Relaxed surfaces of Cs2As3 (Fddd)

Miller indices refer to the conventional cell with roughly a = 15.9 Å, b = 9.1 Å, c = 21.2 Å. A slab's termination, or an adsorbate's site, needn't be the most stable one. Unless it was free, the lattice is the bulk crystal's, which may come from another functional.

A (101) slab (24 As and 16 Cs atoms), relaxed in r2SCAN:
40
Lattice="9.193 0 0 0 13.4725 0 0 0 26.6621" pbc="T T F"
As 1.095 6.479 8.151
As 3.501 13.215 8.151
Cs 3.428 3.417 8.309
Cs 1.168 10.154 8.309
Cs 8.173 3.209 8.534
Cs 5.617 9.945 8.534
As 1.435 0.441 9.106
As 5.562 0.457 9.105
As 3.162 7.177 9.106
As 8.227 7.193 9.105
As 1.414 1.874 11.024
As 5.557 1.974 10.96
As 3.182 8.61 11.024
As 8.233 8.71 10.96
Cs 1.104 5.7 11.835
Cs 5.737 5.823 11.76
Cs 3.493 12.436 11.835
Cs 8.053 12.56 11.76
As 3.478 2.722 11.89
As 1.119 9.458 11.89
Cs 5.7 1.871 14.827
As 8.074 4.849 14.772
Cs 8.089 8.607 14.827
As 5.715 11.585 14.772
Cs 1.14 1.747 14.902
Cs 3.456 8.484 14.902
As 6.011 5.697 15.639
As 7.779 12.433 15.639
As 0.96 5.597 15.702
As 3.636 12.333 15.702
As 3.631 0.378 17.557
As 7.758 0.393 17.556
As 0.965 7.114 17.557
As 6.031 7.13 17.556
Cs 3.576 4.362 18.128
Cs 1.02 11.098 18.128
Cs 8.025 4.153 18.353
Cs 5.765 10.89 18.353
As 5.691 1.092 18.511
As 8.098 7.828 18.511

A (113) slab (24 As and 16 Cs atoms), relaxed in r2SCAN:
40
Lattice="9.5183 0 0 -2.8593 16.0575 0 0 0 27.3223" pbc="T T F"
Cs 2.467 14.287 8.064
As 5.239 1.622 8.892
Cs 2.778 4.397 9.414
As 3.201 0.668 9.67
As 7.328 0.819 9.699
Cs 7.363 4.627 9.785
As 2.68 8.016 10.004
As 0.637 7.177 10.898
As 4.737 7.275 10.95
As 0.377 14.707 10.947
As 4.53 14.794 10.875
Cs 0.323 11.009 11.302
Cs 4.92 11.108 11.315
As 2.485 13.948 11.844
As 0.65 5.179 12.224
Cs 0.51 1.263 12.256
As 4.76 5.301 12.299
Cs 5.225 1.457 12.602
As 2.713 4.465 13.226
Cs 7.499 7.76 13.493
Cs 2.659 8.042 13.829
As 7.445 11.337 14.096
Cs 4.933 14.345 14.72
As 5.398 10.501 15.024
As -0.011 10.623 15.098
Cs 0.13 14.539 15.067
As 7.673 1.854 15.478
Cs 5.238 4.694 16.008
Cs 0.317 4.793 16.02
As 5.628 1.008 16.447
As 0.262 1.095 16.375
As 5.421 8.527 16.373
As 0.003 8.625 16.424
As 7.478 7.785 17.318
Cs 2.795 11.175 17.537
As 2.829 14.983 17.623
As -2.561 15.134 17.652
Cs 7.38 11.405 17.908
As 4.919 14.18 18.43
Cs 7.691 1.515 19.258

A (111) slab (24 As and 16 Cs atoms), relaxed in r2SCAN:
40
Lattice="9.5183 0 0 2.2197 11.3242 0 0 0 31.4625" pbc="T T F"
Cs 2.325 9.529 8.547
As 4.804 6.797 8.809
As 2.783 6.188 9.92
As 6.879 6.333 9.855
Cs 4.93 3.312 10.053
Cs 9.512 3.758 10.284
As 7.426 0.405 10.611
As 5.401 0.13 11.846
As 9.52 0.216 11.764
Cs 9.601 8.276 11.859
Cs 4.922 8.653 11.995
As 6.923 5.643 12.142
As 2.799 5.56 12.236
As 4.902 5.054 13.282
Cs 2.698 2.027 13.873
As 2.258 10.437 13.896
Cs 7.473 2.313 13.962
As 7.653 10.504 14.025
As 9.743 10.124 15.113
Cs 7.449 6.989 15.712
Cs 2.708 7.075 15.75
As 9.933 3.94 16.35
As 2.505 3.561 17.437
Cs 0.465 0.427 17.5
Cs 5.24 0.714 17.589
As 7.9 3.628 17.567
As 5.256 9.011 18.181
As 7.359 8.505 19.226
As 3.235 8.421 19.32
Cs 5.236 5.412 19.468
As 2.538 2.61 19.617
Cs 10.075 5.789 19.604
As 7.936 2.525 19.699
As 0.512 2.336 20.852
Cs 10.164 10.306 21.179
Cs 5.227 10.753 21.41
As 7.375 7.877 21.543
As 3.279 7.732 21.608
As 5.354 7.268 22.654
Cs 7.833 4.536 22.916
